Relaxed point defects in RhLiSeS (R3m)

Each is one defect in a periodic cell, named by the atoms that it adds and removes. Nearby atoms may have rearranged, and its site needn't be the most stable one. Unless it was free, the lattice is the bulk crystal's, which may come from another functional.

One interstitial H atom (HLi12Rh12S12Se12, charge +1), relaxed in r2SCAN:
49
Lattice="-7.2828 2.1024 -5.9929 -1.8207 -7.3583 -5.9929 -9.1035 1.0512 5.9929" pbc="T T T"
Li -9.096 -2.676 -8.732
H -9.112 -5.246 -8.503
S -5.447 -5.257 -7.245
S -10.947 -2.103 -7.238
S -7.272 -2.091 -7.245
S -9.111 -5.26 -7.126
Rh -14.577 -4.205 -5.993
Rh -10.948 -4.199 -6.034
Rh -7.269 -4.199 -6.045
Rh -9.102 -1.054 -6.023
Rh -7.286 2.096 -5.991
Se -7.287 -6.312 -4.714
Se -3.651 -6.311 -4.689
Se -16.396 -3.164 -4.655
Se -12.734 -3.163 -4.694
Se -9.105 -3.158 -4.712
Se -5.476 -3.168 -4.719
Se -10.927 -0.006 -4.724
Se -7.288 -0.013 -4.688
Li -12.655 -5.237 -2.668
Li -9.061 -5.235 -2.673
Li -5.437 -5.241 -2.7
Li -10.967 -2.168 -2.674
Li -14.605 -2.127 -2.655
Li -7.256 -2.088 -2.702
Li -3.573 -2.06 -2.671
Li -9.507 0.811 -2.741
Li -5.057 0.828 -2.744
Li -12.82 1.047 -2.672
S -12.747 -1.054 -1.266
S -9.1 -1.085 -1.251
S -10.946 2.118 -1.25
S -10.905 -4.219 -1.217
S -7.289 -4.212 -1.211
S -5.47 -1.076 -1.249
S -1.81 -1.047 -1.24
S -14.565 2.12 -1.217
Rh -12.742 -3.161 -0.026
Rh -9.105 -3.17 -0.001
Rh -5.471 -3.162 -0.018
Rh -14.567 0 -0.024
Rh -10.921 -0.002 -0.045
Rh -7.286 -0.032 -0.046
Rh -3.641 -0.002 -0.031
Se -10.939 -2.086 1.273
Se -7.282 -2.094 1.297
Se -12.734 1.023 1.276
Se -9.112 1.039 1.278
Li -9.039 -0.981 3.327

One interstitial H atom (HLi12Rh12S12Se12, charge -1), loosely relaxed in r2SCAN:
49
Lattice="-7.2828 2.1024 -5.9929 -1.8207 -7.3583 -5.9929 -9.1035 1.0512 5.9929" pbc="T T T"
Li -8.408 -3.462 -8.663
S -10.297 -2.464 -7.676
S -9.031 -5.314 -7.162
S -5.471 -5.187 -7.21
S -7.129 -2.106 -7.159
Rh -10.861 -4.183 -6.103
Rh -14.574 -4.148 -6.071
Rh -9.051 -1.07 -6.142
Rh -7.25 -4.178 -5.939
Rh -3.662 -4.166 -5.946
Rh -5.442 -1.004 -5.93
Se -12.698 -3.029 -4.879
Se -10.969 -0.074 -4.897
Se -16.41 -3.162 -4.757
Se -3.672 -6.344 -4.739
Se -9.119 -3.089 -4.736
Se -7.361 0.071 -4.705
Se -7.252 -6.304 -4.63
Se -5.453 -3.109 -4.583
Li -14.287 -1.974 -2.829
Li -12.74 1.094 -2.775
Li -9.168 -5.317 -2.666
Li -12.736 -5.224 -2.735
Li -10.831 -2.011 -2.704
Li -5.283 0.988 -2.748
Li -9.028 1.203 -2.671
Li -7.277 -2.053 -2.649
Li -5.39 -5.047 -2.218
Li -3.764 -2.308 -2.221
S -7.472 -4.098 -1.295
S -1.84 -0.993 -1.345
S -14.55 2.089 -1.257
S -10.921 2.117 -1.311
S -10.976 -4.11 -1.249
S -5.623 -0.909 -1.235
H -4.658 -3.603 -1.14
S -12.737 -1.003 -1.148
S -9.143 -0.983 -1.149
Rh -10.959 -6.277 -0.077
Rh -5.674 -2.997 -0.098
Rh -3.663 0.023 -0.07
Rh -9.198 -3.092 0.041
Rh -10.942 0.065 0.045
Rh -7.309 0.055 0.088
Se -12.731 1.191 1.332
Se -10.991 -2.016 1.365
Se -9.164 1.194 1.392
Se -7.527 -2.009 1.572
Li -9.155 -1.036 3.328
